Relaxed structures: C2/m BiSe2(10-1) on Fm-3m LaP(100)

1 cell of BiSe2(10-1) on 3 of LaP(100), with [010] along [011]; the film is strained by +2.8% and −4.6% in the plane and +0.9% along its normal. The learned potential PET-MAD placed the film on the substrate, for up to three pairs of terminations. DFT then relaxed up to 6 Å on each side of the interface, with the rest of the substrate held and the rest of the film rigid, and the same atoms of each slab alone.

The interface (16 Bi, 24 La, 24 P and 32 Se atoms), relaxed in r2SCAN+rVV10:
96
Lattice="4.2778 0 0 0 12.8334 0 0 0 60.48" pbc="T T F"
P 4.277 0.009 7.036
P 4.277 4.287 7.036
P 4.277 8.565 7.036
La 2.141 2.151 7.087
La 2.141 6.429 7.087
La 2.141 10.707 7.087
La 0.003 0.008 10.03
P 2.133 2.144 9.998
La 0.003 4.286 10.03
P 2.133 6.421 9.998
La 0.003 8.564 10.03
P 2.133 10.699 9.998
P 0 0 13.01
La 2.139 2.139 13.01
P 0 4.278 13.01
La 2.139 6.417 13.01
P 0 8.556 13.01
La 2.139 10.694 13.01
La 0 0 16.035
P 2.139 2.139 16.035
La 0 4.278 16.035
P 2.139 6.417 16.035
La 0 8.556 16.035
P 2.139 10.694 16.035
P 0 0 19.06
La 2.139 2.139 19.06
P 0 4.278 19.06
La 2.139 6.417 19.06
P 0 8.556 19.06
La 2.139 10.694 19.06
La 0 0 22.085
P 2.139 2.139 22.085
La 0 4.278 22.085
P 2.139 6.417 22.085
La 0 8.556 22.085
P 2.139 10.694 22.085
La 2.149 2.127 25.031
P 0.006 0.003 25.102
P 0.009 4.288 25.122
La 2.149 6.391 25.106
P 0.003 8.537 25.096
La 2.143 10.736 25.113
P 2.221 2.126 27.797
La 0.001 8.671 28.053
P 2.127 10.725 28.071
P 2.152 6.355 28.161
La 0.076 4.169 28.256
La 0.002 12.827 28.281
Se 1.698 1.871 29.957
Bi 2.069 6.378 30.913
Se 4.14 8.736 31.027
Se 4.167 4.582 31.299
Se 4.102 12.203 31.686
Bi 1.986 10.067 32.441
Se 4.161 0.718 33.659
Se 2.01 7.41 33.776
Bi 2.038 2.781 34.099
Se 4.149 10.287 34.66
Se 4.16 4.504 35.122
Bi 4.144 7.694 35.625
Bi 2.014 11.431 36.351
Se 2.011 1.885 36.725
Se 2.014 8.893 37.312
Bi 4.151 3.601 37.718
Se 2.007 5.695 37.831
Se 4.152 11.422 38.408
Se 4.154 0.639 39.531
Se 2.021 6.376 40.103
Bi 4.152 8.462 40.218
Se 2.016 3.173 40.626
Se 2.018 10.178 41.214
Bi 2.016 0.634 41.584
Bi 4.153 4.171 42.41
Se 4.15 7.459 42.784
Se 4.153 1.633 43.372
Bi 2.013 9.175 43.778
Se 4.146 11.269 43.891
Se 2.013 4.162 44.468
Se 2.015 6.213 45.59
Se 4.16 11.95 46.163
Bi 2.014 1.202 46.278
Se 4.154 8.747 46.686
Se 4.157 2.918 47.273
Bi 4.155 6.208 47.644
Bi 2.014 9.744 48.47
Se 1.955 0.208 48.847
Se 2.003 7.194 49.404
Bi 4.016 2.006 49.892
Se 1.944 4.04 50.151
Se 4.182 9.804 50.434
Se 3.738 11.916 51.713
Bi 3.938 7.244 52.014
Se 1.965 4.956 52.325
Se 2.765 1.303 53.117
Se 1.912 8.44 53.455
Bi 1.661 11.782 53.502

The strained slab of C2/m BiSe2(10-1) alone (16 Bi and 32 Se atoms), relaxed in r2SCAN+rVV10:
48
Lattice="4.2778 0 0 0 12.8334 0 0 0 38.4" pbc="T T F"
Se 4.134 5.273 7.671
Se 4.223 9.309 7.78
Bi 1.859 7.153 8.191
Se 4.207 3.357 9.006
Se 4.074 12.736 9
Bi 1.518 10.656 9.517
Se 2.015 7.26 10.86
Se 4.199 0.854 11.175
Bi 2.033 3.014 11.249
Se 4.149 10.342 11.844
Se 4.18 4.618 12.45
Bi 4.224 7.738 12.807
Bi 2.007 11.434 13.602
Se 2.004 1.888 13.976
Se 2.006 8.896 14.563
Bi 4.144 3.604 14.97
Se 2 5.698 15.083
Se 4.144 11.425 15.659
Se 4.147 0.642 16.782
Se 2.014 6.379 17.354
Bi 4.145 8.465 17.469
Se 2.008 3.176 17.878
Se 2.01 10.181 18.465
Bi 2.009 0.638 18.835
Bi 4.146 4.174 19.662
Se 4.143 7.462 20.036
Se 4.145 1.636 20.623
Bi 2.005 9.178 21.029
Se 4.139 11.272 21.142
Se 2.006 4.165 21.719
Se 2.008 6.216 22.842
Se 4.153 11.953 23.414
Bi 2.006 1.205 23.529
Se 4.147 8.75 23.937
Se 4.149 2.921 24.525
Bi 4.147 6.211 24.895
Bi 2.007 9.748 25.721
Se 1.947 0.211 26.098
Se 1.996 7.197 26.655
Bi 4.009 2.009 27.143
Se 1.936 4.043 27.402
Se 4.175 9.807 27.685
Se 3.731 11.92 28.964
Bi 3.93 7.247 29.265
Se 1.957 4.959 29.576
Se 2.758 1.306 30.368
Se 1.904 8.443 30.706
Bi 1.653 11.785 30.753
